Relaxed structures: P63/mmc BaAgSb(10-10) on P42/mnm MgTa2O6(100)

1 cell of BaAgSb(10-10) on 1 of MgTa2O6(100), with [1-210] along [010]; the film is strained by −0.4% and −2.9% in the plane and +1.1% along its normal. The learned potential PET-MAD placed the film on the substrate, for up to three pairs of terminations. DFT then relaxed up to 6 Å on each side of the interface, with the rest of the substrate held and the rest of the film rigid, and the same atoms of each slab alone.

The interface (12 Ag, 12 Ba, 8 Mg, 48 O, 12 Sb and 16 Ta atoms), relaxed in r2SCAN+rVV10:
108
Lattice="4.7057 0 0 0 9.1756 0 0 0 60.48" pbc="T T F"
O 2.829 2.908 6.887
O 2.824 6.266 6.883
O 3.132 0 7.02
Mg 2.354 4.588 7.862
Ta 2.459 1.528 7.991
Ta 2.459 7.645 7.989
O 1.206 9.173 8.607
O 1.237 2.949 8.846
O 1.24 6.227 8.851
O 3.691 1.589 9.401
O 3.742 4.588 9.433
O 3.692 7.586 9.398
Mg 0.037 -0.001 10.277
Ta 0.013 3.071 10.309
Ta 0.014 6.106 10.31
O 0.942 1.605 11.242
O 0.9 4.588 11.198
O 0.941 7.571 11.243
O 3.284 2.977 11.717
O 3.283 6.199 11.717
O 3.244 0 11.765
Ta 2.353 1.539 12.662
Mg 2.353 4.588 12.662
Ta 2.353 7.637 12.662
O 1.456 0 13.559
O 1.403 2.984 13.612
O 1.403 6.192 13.612
O 3.756 1.604 14.065
O 3.809 4.588 14.118
O 3.756 7.571 14.065
Mg 0 0 15.015
Ta 0 3.049 15.015
Ta 0 6.127 15.015
O 0.897 4.588 15.912
O 0.95 1.604 15.965
O 0.95 7.571 15.965
O 3.303 2.984 16.417
O 3.303 6.192 16.417
O 3.25 0 16.471
Ta 2.353 1.539 17.368
Mg 2.353 4.588 17.368
Ta 2.353 7.637 17.368
O 1.456 0 18.264
O 1.403 2.984 18.318
O 1.403 6.192 18.318
O 3.756 1.604 18.77
O 3.809 4.588 18.824
O 3.756 7.571 18.77
Mg 0 0 19.72
Ta 0 3.049 19.72
Ta 0 6.127 19.72
O 0.888 4.588 20.628
O 0.938 1.609 20.679
O 0.938 7.567 20.679
O 3.268 0 21.228
O 3.298 2.971 21.159
O 3.298 6.205 21.159
Ta 2.351 1.523 22.075
Mg 2.384 4.588 22.09
Ta 2.35 7.652 22.075
O 1.374 0 22.944
O 1.322 3.013 22.998
O 1.321 6.162 22.997
O 3.564 1.651 23.587
O 3.563 7.524 23.588
O 3.582 4.587 23.738
Mg 4.643 0 24.433
Ta 0.092 3.049 24.4
Ta 0.092 6.126 24.399
O 0.701 4.588 25.428
O 0.57 1.647 25.464
O 0.573 7.529 25.461
Ag 0.985 9.171 27.305
Sb 3.313 9.16 28.547
Ba 0.939 2.285 29.853
Ba 0.939 6.864 29.851
Sb 3.287 4.575 31.21
Ag 3.283 9.163 31.28
Ag 0.932 4.575 32.68
Sb 0.929 9.162 32.689
Ba 3.284 2.282 34.077
Ba 3.283 6.867 34.079
Sb 0.931 4.574 35.486
Ag 0.931 9.162 35.474
Ag 3.284 4.575 36.925
Sb 3.284 9.162 36.913
Ba 0.932 2.282 38.32
Ba 0.931 6.867 38.322
Sb 3.284 4.574 39.729
Ag 3.284 9.162 39.717
Ag 0.931 4.575 41.168
Sb 0.931 9.162 41.155
Ba 3.284 2.282 42.562
Ba 3.283 6.867 42.565
Sb 0.931 4.574 43.971
Ag 0.931 9.162 43.959
Ag 3.284 4.575 45.41
Sb 3.284 9.162 45.398
Ba 0.932 2.282 46.805
Ba 0.931 6.867 46.807
Sb 3.285 4.574 48.221
Ag 3.289 9.162 48.183
Ag 0.933 4.575 49.653
Sb 0.934 9.161 49.7
Ba 3.289 2.28 50.974
Ba 3.284 6.867 50.976
Sb 0.934 4.568 52.454
Ag 3.287 4.569 53.606

The strained slab of P63/mmc BaAgSb(10-10) alone (12 Ag, 12 Ba and 12 Sb atoms), relaxed in r2SCAN+rVV10:
36
Lattice="4.7057 0 0 0 9.1756 0 0 0 40.32" pbc="T T F"
Ag 0.898 9.16 7.04
Sb 3.25 9.156 8.165
Ba 0.897 2.273 9.611
Ba 0.898 6.869 9.613
Sb 3.251 4.571 10.918
Ag 3.251 9.161 10.947
Ag 0.898 4.571 12.405
Sb 0.898 9.16 12.384
Ba 3.25 2.281 13.796
Ba 3.249 6.865 13.798
Sb 0.897 4.573 15.205
Ag 0.897 9.161 15.192
Ag 3.25 4.573 16.643
Sb 3.25 9.161 16.631
Ba 0.897 2.281 18.038
Ba 0.896 6.865 18.04
Sb 3.25 4.573 19.447
Ag 3.25 9.161 19.435
Ag 0.897 4.573 20.886
Sb 0.897 9.161 20.874
Ba 3.25 2.281 22.281
Ba 3.249 6.865 22.283
Sb 0.897 4.573 23.69
Ag 0.897 9.161 23.677
Ag 3.25 4.573 25.129
Sb 3.25 9.161 25.116
Ba 0.897 2.281 26.523
Ba 0.896 6.865 26.525
Sb 3.251 4.572 27.939
Ag 3.255 9.161 27.901
Ag 0.899 4.574 29.372
Sb 0.9 9.159 29.418
Ba 3.255 2.278 30.692
Ba 3.25 6.866 30.694
Sb 0.9 4.566 32.172
Ag 3.253 4.568 33.325
